Relaxed structures from a DFT study of an ordered monolayer of the aminosilane C14H16F17NSi (O-H* + R-SiMe2(NMe2) → O-SiMe2R* + HNMe2, R = 1H,1H,2H,2H-perfluorodecyl) on hydroxylated α-Al2O3(0001), with 15.3 bridging OH per nm²

They can include metastable forms, forms that only their symmetry keeps from distorting, and reference structures, such as a clean host or a free molecule. Many lattices were held, and may come from another functional. Learned potentials proposed many of the starting structures, and made any amorphous part.

A slab (28 Al, 24 C, 34 F, 30 H, 48 O and 2 Si atoms), relaxed in rev-vdW-DF2 with the first 20 atoms held:
166
Lattice="-8.9827 3.1117 0 -2.6948 -7.7793 0 0 0 42" pbc="T T F"
Al -3.592 -3.111 1
Al -8.084 -1.556 1
Al 0.001 0 1
Al -4.49 1.556 1
O -4.269 -7.189 1.137
O -8.76 -5.633 1.137
O -5.887 -5.154 1.137
O -3.316 -4.77 1.137
O -10.379 -3.598 1.137
O -7.807 -3.214 1.137
O -5.167 -2.522 1.137
O -2.294 -2.043 1.137
O -9.658 -0.966 1.137
O -6.785 -0.487 1.137
O -4.214 -0.102 1.137
O -8.705 1.453 1.137
Al -1.796 -5.186 2.002
Al -6.287 -3.63 2.002
Al -2.694 -0.518 2.002
Al -7.185 1.038 2.002
Al -4.491 -5.706 2.296
Al -8.983 -4.149 2.3
Al -5.391 -1.037 2.301
Al -9.877 0.521 2.303
O -2.917 -6.154 3.297
O -7.405 -4.596 3.289
O -4.888 -4.106 3.294
O -2.076 -3.731 3.296
O -9.377 -2.556 3.3
O -6.57 -2.175 3.302
O -3.806 -1.493 3.304
O -1.294 -1.001 3.305
O -8.297 0.068 3.318
O -5.79 0.552 3.294
O -2.975 0.931 3.292
O -7.476 2.487 3.301
Al -2.695 -7.773 4.19
Al -3.589 -3.116 4.169
Al -8.084 -1.56 4.199
Al -4.495 1.556 4.162
Al -6.284 -3.622 4.632
Al -10.774 -2.07 4.633
Al -2.7 -0.521 4.641
Al -7.19 1.033 4.654
O -8.584 -5.726 5.473
O -6.077 -5.263 5.465
O -3.321 -4.547 5.49
O -10.583 -3.697 5.494
O -7.779 -2.986 5.519
O -4.984 -2.618 5.516
O -2.455 -2.147 5.531
O -9.463 -1.073 5.495
O -6.945 -0.611 5.542
O -4.222 0.118 5.492
O -1.398 0.465 5.518
O -8.719 1.681 5.542
Al -4.524 -5.715 6.402
Al -8.995 -4.121 6.434
Al -9.85 0.499 6.448
Al -5.362 -1.033 6.485
Al -7.235 -6.188 6.735
Al -3.601 -3.098 6.747
Al -2.724 -7.763 6.809
Al -8.018 -1.557 6.82
O -5.704 -6.687 7.59
O -10.133 -5.094 7.603
O -7.603 -4.661 7.638
O -4.777 -4.208 7.585
H -6.828 -4.055 7.641
O -2.054 -3.642 7.631
O -9.197 -2.654 7.648
O -5.672 0.469 7.612
O -3.181 -6.226 7.675
H -9.998 -2.097 7.694
O -3.967 -1.57 7.675
H -3.24 -0.902 7.665
O -8.494 -0.006 7.655
H -7.753 0.647 7.689
H -2.595 -5.453 7.783
O -6.561 -1.971 7.888
O -1.103 -1.07 7.884
H -5.566 -6.408 8.509
H -9.904 -4.797 8.499
H -4.599 -4.414 8.517
H -1.935 -3.304 8.54
H -5.414 0.28 8.528
Si -6.559 -2.148 9.563
Si -1.031 -1.033 9.561
H -4.091 -6.363 9.726
H -6.378 -4.645 9.814
H -7.771 1.059 9.791
H -8.814 -1.155 9.935
H -4.566 -0.667 9.928
H -3.126 -2.396 9.966
H -8.854 -2.921 10.165
H -6.103 0.17 10.239
H -2.866 0.512 10.167
H -10.379 -5.005 10.314
H -4.79 -3.885 10.254
C -5.888 -3.77 10.269
H -1.676 -3.4 10.34
C -8.258 -2.013 10.335
C -1.77 0.563 10.308
C -8.309 1.866 10.301
C -2.095 -2.38 10.354
C -5.549 -0.769 10.415
F -2.444 -5.518 11.111
H -6.174 -3.776 11.336
H -2.152 -2.127 11.428
H -8.141 -1.878 11.424
H -8.435 1.571 11.353
C -4.262 -6.927 11.811
C -5.329 -0.915 11.943
F -5.075 1.465 11.888
H -5.079 -6.27 12.149
C -2.959 -6.225 12.183
H -4.308 -1.267 12.156
H -6.017 -1.638 12.416
H -1.623 -0.052 12.439
F -10.96 -4.002 12.584
C -5.567 0.411 12.652
F -6.926 0.617 12.794
F -3.885 -4.153 12.907
F -9.905 -1.25 13.015
C -3.138 -5.217 13.362
F -6.881 -4.94 13.865
C -1.819 -4.658 14.002
F -2.162 -2.298 13.996
F -3.617 0.196 14
C -4.933 0.577 14.071
F -3.847 -5.845 14.351
C -7.684 -5.739 14.641
F -8.969 -5.292 14.556
F -10.269 -2.509 14.806
C -2.044 -3.362 14.856
F -5.572 -0.264 14.941
F -8.672 -0.154 15.275
F -0.368 -0.761 15.43
F -3.202 -3.491 15.559
F -5.742 -3.688 15.9
C -9.877 0.067 15.874
F -7.926 -3.291 15.987
C -7.198 -5.566 16.126
F -6.05 -6.277 16.311
C -0.939 -1.556 16.384
C -6.916 -4.061 16.488
F -2.241 -1.177 16.549
F -10.004 -0.772 16.944
F -5.46 1.726 16.968
F -10.587 -4.042 17.207
F -6.528 -1.462 17.395
F -8.01 1.074 17.738
C -9.18 1.778 17.744
F -3.654 -6.847 17.942
C -6.795 -3.769 18.023
C -11.53 -4.507 18.051
F -4.767 -2.522 18.233
C -6.12 -2.38 18.321
F -6.046 -4.748 18.609
F -8.042 -3.783 18.576
F -0.985 -1.793 18.756
F -11.058 -4.42 19.315
C -6.451 -1.791 19.729
F -7.735 -1.377 19.79
F -5.648 -0.728 19.958
F -6.237 -2.716 20.692

A slab (28 Al, 12 H and 48 O atoms), relaxed in rev-vdW-DF2 with the first 20 atoms held:
88
Lattice="-8.9827 3.1117 0 -2.6948 -7.7793 0 0 0 42" pbc="T T F"
Al -3.592 -3.111 1
Al -8.084 -1.556 1
Al 0.001 0 1
Al -4.49 1.556 1
O -4.269 -7.189 1.137
O -8.76 -5.633 1.137
O -5.887 -5.154 1.137
O -3.316 -4.77 1.137
O -10.379 -3.598 1.137
O -7.807 -3.214 1.137
O -5.167 -2.522 1.137
O -2.294 -2.043 1.137
O -9.658 -0.966 1.137
O -6.785 -0.487 1.137
O -4.214 -0.102 1.137
O -8.705 1.453 1.137
Al -1.796 -5.186 2.002
Al -6.287 -3.63 2.002
Al -2.694 -0.518 2.002
Al -7.185 1.038 2.002
Al -4.491 -5.704 2.3
Al -8.982 -4.149 2.3
Al -0.897 -2.592 2.301
Al -5.389 -1.036 2.301
O -2.913 -6.157 3.301
O -7.404 -4.602 3.299
O -4.888 -4.112 3.297
O -2.078 -3.734 3.298
O -9.381 -2.556 3.297
O -6.569 -2.179 3.299
O -3.811 -1.49 3.299
O -1.296 -1 3.298
O -8.302 0.066 3.3
O -5.788 0.556 3.298
O -2.976 0.934 3.299
O -7.467 2.489 3.298
Al -3.591 -3.114 4.181
Al -8.084 -1.558 4.18
Al -4.491 1.554 4.18
Al -8.98 3.11 4.182
Al -1.799 -5.186 4.64
Al -6.29 -3.631 4.64
Al -2.696 -0.518 4.64
Al -7.189 1.036 4.641
O -6.072 -5.261 5.508
O -3.319 -4.55 5.503
O -10.563 -3.706 5.506
O -7.811 -2.992 5.503
O -4.982 -2.635 5.507
O -2.48 -2.149 5.505
O -9.474 -1.075 5.505
O -6.97 -0.595 5.505
O -4.217 0.119 5.503
O -1.389 0.478 5.508
O -8.71 1.675 5.502
O -5.88 2.035 5.505
Al -4.488 -5.707 6.438
Al -8.982 -4.152 6.434
Al -5.387 -1.04 6.435
Al -9.878 0.516 6.435
Al -2.718 -7.761 6.78
Al -7.207 -6.202 6.778
Al -3.616 -3.091 6.779
Al -8.105 -1.536 6.778
O -5.662 -6.696 7.627
O -10.152 -5.143 7.622
O -2.069 -3.582 7.627
O -6.558 -2.033 7.619
O -3.108 -6.231 7.692
H -2.34 -5.61 7.712
O -7.605 -4.674 7.692
O -4.746 -4.226 7.677
H -6.848 -4.042 7.717
O -9.248 -2.666 7.667
O -4.01 -1.563 7.692
O -1.159 -1.114 7.67
H -3.245 -0.939 7.718
O -8.498 -0.006 7.691
O -5.649 0.443 7.674
H -7.734 0.619 7.709
H -5.485 -6.44 8.546
H -9.95 -4.93 8.546
H -4.336 -4.525 8.508
H -1.886 -3.331 8.545
H -8.876 -2.951 8.52
H -6.37 -1.801 8.542
H -0.767 -1.401 8.514
H -5.252 0.147 8.511

A slab (35 Al, 24 C, 34 F, 33 H, 60 O and 2 Si atoms), relaxed in rev-vdW-DF2 with the first 25 atoms held:
188
Lattice="-9.881 7.7793 0 -2.6948 -7.7793 0 0 0 42" pbc="T T F"
Al -2.694 -7.779 1
Al -3.592 -3.111 1
Al -8.084 -1.556 1
Al -4.49 1.556 1
Al -8.982 3.112 1
O -5.887 -5.154 1.137
O -3.316 -4.77 1.137
O -7.807 -3.214 1.137
O -5.167 -2.522 1.137
O -2.294 -2.043 1.137
O -9.658 -0.966 1.137
O -6.786 -0.487 1.137
O -4.214 -0.102 1.137
O -1.574 0.59 1.137
O -11.277 1.069 1.137
O -8.705 1.453 1.137
O -6.065 2.146 1.137
O -10.557 3.702 1.137
O -7.684 4.181 1.137
O -9.604 6.121 1.137
Al -1.796 -5.186 2.002
Al -6.287 -3.63 2.002
Al -2.694 -0.518 2.002
Al -7.185 1.038 2.002
Al -8.084 5.705 2.002
Al -4.49 -5.703 2.3
Al -0.897 -2.594 2.301
Al -5.389 -1.036 2.299
Al -9.881 0.519 2.299
Al -6.289 3.63 2.302
O -2.917 -6.153 3.301
O -4.89 -4.11 3.303
O -2.083 -3.738 3.302
O -6.568 -2.177 3.297
O -3.815 -1.486 3.301
O -1.297 -0.999 3.291
O -11.061 -0.627 3.287
O -8.3 0.071 3.298
O -5.787 0.565 3.3
O -2.975 0.939 3.295
O -10.277 2.109 3.296
O -7.468 2.491 3.303
O -4.709 3.178 3.308
O -9.196 4.73 3.304
O -6.686 5.218 3.299
Al -3.595 -3.108 4.188
Al -8.083 -1.555 4.173
Al -4.485 1.556 4.179
Al -8.987 3.105 4.188
Al -9.878 7.777 4.168
Al -1.807 -5.188 4.643
Al -6.291 -3.628 4.647
Al -2.696 -0.514 4.636
Al -7.185 1.046 4.641
Al -8.08 5.697 4.64
O -3.332 -4.546 5.534
O -7.808 -2.987 5.503
O -4.988 -2.64 5.521
O -2.481 -2.152 5.487
O -9.468 -1.066 5.48
O -6.962 -0.59 5.498
O -4.22 0.142 5.484
O -1.396 0.475 5.503
O -11.46 0.947 5.475
O -8.692 1.679 5.525
O -5.903 2.053 5.538
O -3.366 2.535 5.535
O -10.37 3.588 5.49
O -7.867 4.059 5.535
O -9.606 6.338 5.486
Al -0.901 -2.594 6.406
Al -5.377 -1.029 6.421
Al -9.884 0.513 6.42
Al -4.476 -5.712 6.478
Al -6.294 3.649 6.476
Al -3.613 -3.098 6.798
Al -8.093 -1.525 6.757
Al -0.015 0 6.752
Al -4.512 1.596 6.77
Al -9.006 3.131 6.799
O -3.084 -6.251 7.633
H -2.322 -5.624 7.649
O -2.039 -3.563 7.608
O -6.559 -2.023 7.643
O -3.99 -1.52 7.614
O -11.048 -0.48 7.615
O -5.656 0.458 7.64
O -2.971 1.108 7.633
O -10.201 1.997 7.594
O -6.571 5.153 7.593
H -6.913 -3.985 7.725
O -1.158 -1.104 7.672
H -3.22 -0.906 7.66
O -8.5 0.002 7.674
H -7.736 0.625 7.674
O -4.933 3.115 7.689
O -9.411 4.695 7.659
H -8.638 5.312 7.657
O -4.63 -4.203 7.878
O -7.566 2.744 7.908
H -1.853 -3.313 8.526
H -0.726 -1.454 8.473
H -10.878 -0.266 8.547
H -5.291 0.177 8.498
H -9.945 1.752 8.499
H -6.37 4.943 8.52
H -6.441 -1.726 8.561
H -2.842 1.344 8.564
Si -4.458 -4.203 9.545
Si -7.626 2.808 9.58
H -7.059 0.449 9.659
H -2.215 -5.37 9.804
H -0.983 0.398 9.78
H -10.015 3.548 9.833
H -2.98 -2.197 9.952
H -4.675 -1.724 10.015
H -3.754 2.064 10.085
H -6.871 -4.009 10.165
H -5.89 4.633 10.193
H -7.58 5.238 10.22
C -3.98 -2.532 10.268
C -6.803 1.275 10.339
H -5.706 1.391 10.335
H -9.896 1.816 10.301
C -9.375 2.79 10.305
C -3.159 -5.342 10.363
C -6.064 -4.722 10.37
C -6.935 4.361 10.404
C -3.631 -6.761 10.691
F -11.385 -0.014 11.13
H -1.945 1.034 11.137
F -0.763 -1.86 11.181
F -6.823 -1.38 11.159
H -2.948 -4.818 11.313
H -3.962 -2.641 11.365
H -9.276 3.058 11.37
H -5.895 -4.743 11.459
H -6.971 4.169 11.49
C -2.737 -7.455 11.698
C -7.287 0.886 11.747
H -8.38 0.755 11.77
C -6.654 -0.426 12.166
C -0.662 -0.996 12.251
F -5.294 -0.26 12.344
H -7.024 1.637 12.513
F -1.926 -0.724 12.713
F -2.458 -6.633 12.768
F -7.552 -3.361 12.824
F -8.612 5.553 12.896
F -1.401 -3.589 13.066
F -5.471 -2.714 13.299
F -8.595 -1.083 13.377
C -9.785 6.045 13.403
C -7.228 -1.094 13.456
C -6.784 -2.586 13.655
F -9.055 3.055 13.878
C -10.602 4.861 14.043
F -3.327 2.601 14.121
F -9.496 6.922 14.403
F -6.849 -0.356 14.544
F -5.457 2.568 14.763
C -9.699 3.831 14.807
F -1.623 -2.395 14.925
F -9.822 0.755 14.994
C -6.937 -3.177 15.096
C -4.207 3.021 15.08
F -1.829 -5.191 15.22
F -3.916 0.25 15.296
F -8.762 4.507 15.531
F -8.125 -2.771 15.628
C -10.504 2.893 15.781
F -5.92 -2.709 15.876
C -9.757 1.555 16.094
F -8.445 1.831 16.371
C -3.773 2.368 16.433
C -4.115 0.835 16.515
F -5.119 -5.251 16.579
F -5.425 0.701 16.862
F -10.723 3.567 16.948
F -1.986 -0.101 17.126
F -11.668 0.565 17.151
F -9.736 -0.473 17.322
C -10.335 0.74 17.295
F -4.407 3.01 17.457
C -3.259 0.038 17.553
F -3.796 -1.191 17.71
F -10.097 1.365 18.467
F -3.258 0.672 18.748

A slab (35 Al, 24 C, 34 F, 33 H, 60 O and 2 Si atoms), relaxed in rev-vdW-DF2 with the first 25 atoms held:
188
Lattice="-9.881 7.7793 0 -2.6948 -7.7793 0 0 0 42" pbc="T T F"
Al -2.694 -7.779 1
Al -3.592 -3.111 1
Al -8.084 -1.556 1
Al -4.49 1.556 1
Al -8.982 3.112 1
O -5.887 -5.154 1.137
O -3.316 -4.77 1.137
O -7.807 -3.214 1.137
O -5.167 -2.522 1.137
O -2.294 -2.043 1.137
O -9.658 -0.966 1.137
O -6.786 -0.487 1.137
O -4.214 -0.102 1.137
O -1.574 0.59 1.137
O -11.277 1.069 1.137
O -8.705 1.453 1.137
O -6.065 2.146 1.137
O -10.557 3.702 1.137
O -7.684 4.181 1.137
O -9.604 6.121 1.137
Al -1.796 -5.186 2.002
Al -6.287 -3.63 2.002
Al -2.694 -0.518 2.002
Al -7.185 1.038 2.002
Al -8.084 5.705 2.002
Al -4.492 -5.705 2.301
Al -0.897 -2.592 2.3
Al -5.389 -1.037 2.298
Al -9.88 0.521 2.301
Al -6.288 3.63 2.301
O -2.913 -6.157 3.308
O -4.888 -4.116 3.295
O -2.074 -3.735 3.3
O -6.568 -2.18 3.286
O -3.808 -1.486 3.298
O -1.295 -0.991 3.3
O -11.061 -0.618 3.297
O -8.304 0.072 3.302
O -5.785 0.551 3.292
O -2.975 0.933 3.303
O -10.279 2.116 3.305
O -7.474 2.487 3.306
O -4.703 3.174 3.302
O -9.208 4.737 3.302
O -6.688 5.224 3.288
Al -3.59 -3.112 4.17
Al -8.081 -1.558 4.168
Al -12.571 0.001 4.181
Al -4.495 1.547 4.184
Al -8.986 3.117 4.196
Al -1.799 -5.184 4.649
Al -6.282 -3.64 4.635
Al -2.691 -0.513 4.642
Al -7.197 1.037 4.643
Al -8.088 5.712 4.636
O -3.321 -4.545 5.501
O -7.811 -2.986 5.47
O -4.98 -2.628 5.48
O -2.465 -2.148 5.496
O -9.469 -1.078 5.493
O -6.966 -0.597 5.491
O -4.2 0.126 5.523
O -1.408 0.489 5.544
O -11.446 0.974 5.524
O -8.729 1.674 5.538
O -5.872 2.024 5.479
O -3.361 2.503 5.528
O -10.378 3.577 5.545
O -7.882 4.077 5.487
O -9.615 6.354 5.493
Al -5.387 -1.039 6.418
Al -6.292 3.637 6.381
Al -10.767 5.194 6.441
Al -4.492 -5.691 6.483
Al -9.864 0.498 6.467
Al -3.606 -3.087 6.748
Al -2.709 -7.746 6.772
Al -8.099 -1.551 6.76
Al -4.501 1.578 6.793
Al -9.008 3.113 6.821
O -7.408 2.653 7.55
O -4.757 -4.185 7.64
H -6.834 -3.989 7.597
O -2.069 -3.571 7.629
O -6.552 -2.034 7.603
O -4.006 -1.556 7.634
O -11.042 -0.458 7.586
O -4.907 3.168 7.577
O -6.567 5.13 7.647
O -3.095 -6.21 7.663
H -2.375 -5.536 7.689
O -1.156 -1.09 7.679
H -3.23 -0.952 7.68
O -8.473 -0.027 7.668
O -5.673 0.452 7.656
H -7.707 0.595 7.664
O -9.373 4.685 7.676
H -8.586 5.284 7.677
O -3.045 1.2 7.891
O -10.013 2.01 7.934
H -4.469 -4.43 8.536
H -6.391 -1.879 8.547
H -0.782 -1.371 8.534
H -10.855 -0.332 8.528
H -5.332 0.115 8.503
H -7.171 2.768 8.48
H -6.203 4.832 8.499
H -1.97 -3.292 8.555
Si -3.05 1.188 9.573
Si -9.801 1.88 9.589
H -4.849 2.921 9.554
H -10.317 4.218 9.712
H -7.409 1.123 9.823
H -2.632 -1.286 10.016
H -4.357 -0.922 10.023
H -3.301 -6.499 10.076
H -9.872 -0.575 10.148
H -3.982 -4.864 10.234
H -11.549 0.083 10.239
C -3.368 -0.521 10.293
H -5.356 1.443 10.315
C -8.043 1.887 10.294
C -4.525 2.167 10.281
H -7.53 2.866 10.263
C -4.185 -5.936 10.394
H -1.824 -4.475 10.39
C -10.484 0.312 10.397
C -10.606 3.401 10.396
F -7.623 -2.835 10.737
F -0.624 -1.728 11.24
F -5.521 -3.217 11.333
H -3.351 -0.418 11.391
H -8.127 1.623 11.364
H -4.308 -6.056 11.483
H -10.37 0.463 11.485
C -6.832 -3.504 11.672
C -4.433 2.791 11.682
C -10.121 3.769 11.809
H -9.025 3.877 11.838
F -6.712 -0.68 12.088
H -5.404 2.694 12.194
C -10.724 5.095 12.234
H -3.688 2.315 12.342
F -2.208 -2.815 12.389
H -10.403 3.019 12.568
F -12.472 0.23 12.916
C -7.129 -2.843 13.052
F -8.495 -2.845 13.22
C -6.604 -1.381 13.259
F -1.996 -0.38 13.356
C -10.157 5.742 13.538
F -8.788 5.691 13.49
F -5.285 -1.435 13.611
C -0.69 -0.534 13.731
F -8.57 -0.151 13.815
F -5.951 1.253 13.936
F -6.575 -3.62 14.035
F -4.119 -5.714 14.168
C -7.399 -0.599 14.367
F -10.577 5.012 14.619
F -8.149 2.439 14.667
F -2.021 -5.691 14.906
C -6.62 0.629 14.955
C -3.286 -6.143 15.165
C -0.561 0.053 15.176
F -3.61 -3.373 15.368
F -7.685 -1.445 15.397
C -7.552 1.688 15.645
F -11.96 -0.356 15.732
F -1.594 -0.414 15.936
F -5.71 0.174 15.862
F -7.59 4.798 15.916
F -5.598 3.009 16.061
F -8.522 1.035 16.349
C -3.782 -5.494 16.498
F -5.135 -5.67 16.585
C -3.463 -3.956 16.595
C -6.79 2.646 16.622
F -2.172 -3.806 17.004
C -7.566 3.959 16.971
F -5.635 -3.057 17.103
F -8.837 3.672 17.339
F -3.185 -6.128 17.548
C -4.379 -3.172 17.589
F -3.873 -1.93 17.762
F -6.548 1.98 17.785
F -6.94 4.575 17.998
F -4.423 -3.799 18.787

A slab (35 Al, 24 C, 34 F, 33 H, 60 O and 2 Si atoms), relaxed in rev-vdW-DF2 with the first 25 atoms held:
188
Lattice="-9.881 7.7793 0 -2.6948 -7.7793 0 0 0 42" pbc="T T F"
Al -2.694 -7.779 1
Al -3.592 -3.111 1
Al -8.084 -1.556 1
Al -4.49 1.556 1
Al -8.982 3.112 1
O -5.887 -5.154 1.137
O -3.316 -4.77 1.137
O -7.807 -3.214 1.137
O -5.167 -2.522 1.137
O -2.294 -2.043 1.137
O -9.658 -0.966 1.137
O -6.786 -0.487 1.137
O -4.214 -0.102 1.137
O -1.574 0.59 1.137
O -11.277 1.069 1.137
O -8.705 1.453 1.137
O -6.065 2.146 1.137
O -10.557 3.702 1.137
O -7.684 4.181 1.137
O -9.604 6.121 1.137
Al -1.796 -5.186 2.002
Al -6.287 -3.63 2.002
Al -2.694 -0.518 2.002
Al -7.185 1.038 2.002
Al -8.084 5.705 2.002
Al -4.492 -5.705 2.301
Al -0.897 -2.592 2.299
Al -5.389 -1.036 2.299
Al -9.879 0.521 2.301
Al -6.287 3.63 2.302
O -2.912 -6.157 3.304
O -4.889 -4.115 3.297
O -2.075 -3.733 3.298
O -6.569 -2.18 3.289
O -3.809 -1.485 3.297
O -1.296 -0.992 3.296
O -11.06 -0.619 3.294
O -8.304 0.072 3.302
O -5.785 0.553 3.297
O -2.976 0.935 3.303
O -10.278 2.116 3.304
O -7.473 2.486 3.308
O -4.704 3.174 3.304
O -9.206 4.735 3.301
O -6.687 5.222 3.29
Al -3.592 -3.11 4.17
Al -8.081 -1.559 4.171
Al -12.571 0 4.173
Al -4.495 1.549 4.188
Al -8.985 3.117 4.197
Al -1.799 -5.183 4.644
Al -6.284 -3.638 4.64
Al -2.691 -0.51 4.64
Al -7.195 1.038 4.646
Al -8.086 5.706 4.634
O -3.318 -4.544 5.5
O -7.81 -2.993 5.485
O -4.979 -2.623 5.481
O -2.47 -2.147 5.493
O -9.468 -1.082 5.487
O -6.968 -0.6 5.491
O -4.197 0.126 5.525
O -1.404 0.494 5.531
O -11.447 0.975 5.516
O -8.73 1.675 5.541
O -5.874 2.029 5.492
O -3.365 2.505 5.532
O -10.379 3.58 5.537
O -7.88 4.074 5.495
O -9.614 6.352 5.479
Al -5.389 -1.037 6.42
Al -6.293 3.632 6.408
Al -10.768 5.194 6.429
Al -4.488 -5.69 6.477
Al -9.867 0.494 6.451
Al -3.604 -3.083 6.749
Al -2.707 -7.75 6.757
Al -8.101 -1.552 6.764
Al -4.495 1.58 6.799
Al -9.017 3.117 6.824
O -4.758 -4.183 7.621
O -2.067 -3.567 7.63
O -6.554 -2.031 7.611
O -1.165 -1.09 7.638
O -11.04 -0.468 7.564
O -5.678 0.449 7.631
O -7.429 2.651 7.579
O -4.913 3.149 7.63
O -3.093 -6.22 7.665
H -2.367 -5.551 7.68
H -6.844 -4.004 7.652
O -4.007 -1.553 7.655
H -3.229 -0.949 7.666
O -8.49 -0.023 7.659
H -7.734 0.612 7.664
O -9.381 4.69 7.674
O -6.564 5.126 7.655
H -8.596 5.29 7.668
O -3.021 1.198 7.878
O -10.053 2.034 7.924
H -4.499 -4.408 8.531
H -0.826 -1.368 8.507
H -10.835 -0.367 8.505
H -5.393 0.15 8.51
H -7.232 2.804 8.515
H -6.21 4.837 8.515
H -1.943 -3.284 8.551
H -6.378 -1.872 8.552
H -5.207 2.25 9.539
Si -2.947 1.184 9.554
Si -9.921 1.931 9.584
H -3.201 -1.312 9.796
H -7.62 0.917 9.801
H -3.349 -5.717 9.964
H -11.928 0.383 9.961
H -10.104 4.389 10.028
H -10.368 -0.479 10.247
H -4.51 -4.403 10.344
H -1.551 -0.794 10.281
C -2.616 -0.518 10.283
C -10.9 0.488 10.34
C -8.192 1.704 10.31
C -4.658 1.652 10.277
H -7.598 2.633 10.339
C -4.341 -5.492 10.374
H -1.772 -4.206 10.395
H -5.224 0.709 10.403
C -10.557 3.497 10.492
F -5.91 4.249 10.79
F -6.418 -3.306 11.002
H -2.924 -0.477 11.34
H -4.321 -5.758 11.447
H -10.987 0.656 11.428
H -8.311 1.391 11.361
C -7.522 -3.917 11.577
C -4.695 2.356 11.648
F -7.957 -1.106 12.031
C -10.184 3.402 11.984
H -9.121 3.647 12.145
H -5.568 2.016 12.229
F -10.136 6.292 12.209
H -3.813 2.138 12.27
H -10.311 2.37 12.352
F -2.421 -3.368 12.559
C -7.748 -3.283 12.99
C -11.001 4.214 12.985
C -7.438 -1.758 13.115
F -6.081 -1.59 13.118
F -6.366 4.289 13.339
C -10.406 5.605 13.365
F -2.48 -0.816 13.53
F -7.05 0.957 13.735
F -6.952 -3.937 13.89
F -2.54 -7.272 14.021
F -9.216 5.4 14.016
F -9.346 -0.802 14.192
F -11.078 3.497 14.167
F -4.793 -6.002 14.263
C -1.432 -1.281 14.281
C -8.033 -1.105 14.42
C -0.71 -0.042 14.926
C -7.285 0.201 14.856
F -9.043 1.778 15.178
F -1.929 -2.037 15.298
F -4.336 -3.63 15.37
F -7.956 -2 15.446
F -6.092 -0.142 15.419
C -1.727 1.073 15.377
F -6.269 2.639 15.814
F -2.836 0.482 15.909
C -8.094 1.083 15.872
F -9.88 7.315 16.011
F -2.536 -5.452 16.155
C -3.843 -5.706 16.443
F -8.421 4.145 16.374
F -5.96 -4.605 16.539
C -4.618 -4.345 16.496
C -7.196 2.098 16.661
F -8.716 0.269 16.772
C -7.986 3.279 17.312
F -4.873 -2.234 17.539
F -3.915 -6.3 17.672
C -4.277 -3.435 17.72
F -6.548 1.427 17.654
F -2.942 -3.247 17.822
F -9.048 2.807 18.006
F -7.167 3.939 18.159
F -4.733 -3.973 18.87
